Relaxed structures from a DFT study of these cases:
- solid Ni(hfac)2(thf)2; molecular crystal, 2 formula units per primitive cell
- gaseous Ni(hfac)2(thf)2; 2 formula units per primitive cell

They can include metastable forms, forms that only their symmetry keeps from distorting, and reference structures, such as a clean host or a free molecule. Many lattices were held, and may come from another functional.

The crystal (NiC18H18O6F12, net moment 4 μB), relaxed in rev-vdW-DF2 with the lattice free:
{"group": "P4_2/mnm", "cell": {"a": 8.542, "c": 15.601}, "sites": [["C", "4e", 0, 0, 0.2883], ["C", "8i", 0.0772, 0.7944, 0], ["C", "8i", 0.1368, 0.3375, 0.5], ["C", "8j", 0.1016, 0.8984, 0.3317], ["C", "8j", 0.2096, 0.7904, 0.2794], ["F", "8j", 0.1947, 0.8053, 0.1929], ["F", "16k", 0.1374, 0.3195, 0.2008], ["H", "4e", 0, 0, 0.2186], ["H", "16k", 0.0016, 0.804, 0.0567], ["H", "16k", 0.0661, 0.3628, 0.4426], ["Ni", "2b", 0, 0, 0.5], ["O", "4g", 0.1708, 0.1708, 0.5], ["O", "8j", 0.1199, 0.8801, 0.4116]]}

A free molecule (18 C, 12 F, 18 H, 1 Ni and 6 O atoms, net moment 2 μB), relaxed in rev-vdW-DF2:
55
pbc="F F F"
H 1.685 2.686 -2.936
H -1.787 -2.768 2.989
H 1.787 1.275 2.02
H 0.788 0.933 3.472
H -2.227 1.932 1.761
H -1.114 2.881 0.726
H -1.594 -0.968 -2.59
H -1.526 -2.477 -1.622
H 0.86 -3.099 -0.816
H 2.126 -1.919 -1.293
H 1.192 3.636 2.059
H 1.206 3.314 3.813
H -1.224 2.842 3.802
H -1.103 4.268 2.735
H -0.319 -1.981 -4.383
H -0.933 -3.5 -3.7
H 1.3 -4.013 -2.997
H 1.84 -2.448 -3.642
F -0.274 3.482 -3.958
F -1.772 1.883 -3.802
F -1.847 3.6 -2.43
F 3.97 2.415 -2.451
F 4.21 1.985 -0.311
F 4.189 0.339 -1.769
F -4.068 -2.486 2.524
F -4.317 -0.423 1.813
F -4.296 -2.089 0.377
F 0.17 -3.625 3.96
F 1.788 -3.628 2.477
F 1.616 -1.973 3.914
O -0.834 1.304 -1.233
O 1.805 0.622 -0.313
O -1.915 -0.665 0.399
O 0.733 -1.359 1.31
C 1.253 2.066 -2.156
C -1.355 -2.133 2.221
C -0.143 1.968 -2.062
C 2.108 1.39 -1.276
C -2.213 -1.446 1.35
C 0.04 -2.038 2.126
O -0.274 1.23 1.704
O 0.187 -1.282 -1.598
C -1.006 2.745 -3.075
C 3.63 1.544 -1.461
C -3.735 -1.622 1.526
C 0.901 -2.83 3.13
C 0.873 1.55 2.562
C -1.214 2.353 1.688
C -0.963 -1.819 -2.308
C 1.163 -2.359 -1.579
C 0.733 3.036 2.862
C -0.791 3.222 2.863
C -0.346 -2.598 -3.475
C 1.095 -2.933 -2.995
Ni -0.056 -0.021 0.049

A free molecule (18 C, 12 F, 18 H, 1 Ni and 6 O atoms, net moment 2 μB), relaxed in rev-vdW-DF2:
55
pbc="F F F"
H -2.856 -1.095 -2.932
H 3.106 1.203 3.059
H -2.462 2.088 0.728
H -1.251 2.043 2.048
H -1.201 -1.501 2.191
H -2.848 -1.432 1.478
H 1.942 -2.174 -0.8
H 3.509 -1.478 -1.349
H 3.314 1.023 -2.114
H 1.643 1.679 -1.973
H -4.135 0.968 2.127
H -3.311 1.962 3.359
H -1.791 0.095 3.93
H -3.364 -0.73 3.757
H 1.018 -2.034 -3.023
H 2.719 -2.078 -3.524
H 2.533 0.201 -4.22
H 0.838 0.196 -3.697
F -0.94 -4.095 -1.972
F -2.457 -3.716 -0.426
F -2.944 -3.409 -2.546
F -3.318 0.993 -3.888
F -2.945 2.518 -2.35
F -1.45 2.147 -3.919
F 3.493 -0.883 4.066
F 1.63 -2.043 3.989
F 3.211 -2.403 2.505
F 3.282 3.498 2.613
F 2.718 3.871 0.524
F 1.25 4.18 2.131
O -0.525 -1.704 -0.62
O -0.752 1.04 -1.46
O 1.051 -0.928 1.516
O 0.862 1.818 0.664
C -2.058 -0.821 -2.249
C 2.332 0.93 2.348
C -1.459 -1.82 -1.47
C -1.652 0.52 -2.185
C 1.921 -0.408 2.277
C 1.77 1.929 1.541
O -1.637 0.219 1.092
O 1.981 -0.119 -1.011
C -1.961 -3.269 -1.615
C -2.354 1.545 -3.098
C 2.577 -1.434 3.222
C 2.269 3.378 1.71
C -2.104 1.513 1.593
C -2.067 -0.853 1.999
C 2.41 -1.435 -1.46
C 2.238 0.772 -2.133
C -3.169 1.161 2.621
C -2.608 -0.133 3.226
C 1.983 -1.518 -2.93
C 1.864 -0.036 -3.381
Ni 0.158 0.061 0.03
